Relaxed surfaces of Ni5Al4Sb2 (P-3m1)

Miller indices refer to the conventional cell with roughly a = 4.0 Å, c = 10.5 Å. A slab's termination, or an adsorbate's site, needn't be the most stable one. Unless it was free, the lattice is the bulk crystal's, which may come from another functional.

A (0001) slab (4 Al, 5 Ni and 2 Sb atoms), relaxed in r2SCAN:
11
Lattice="4.0369 0 0 -2.0184 3.496 0 0 0 23.0483" pbc="T T F"
Sb 0 2.331 7.144
Ni 2.018 1.165 8.324
Al 0 0 9.024
Ni 0 2.331 9.817
Al 2.018 1.165 10.732
Ni 0 0 11.524
Al 0 2.331 12.316
Ni 2.018 1.165 13.232
Al 0 0 14.025
Ni 0 2.331 14.724
Sb 2.018 1.165 15.904
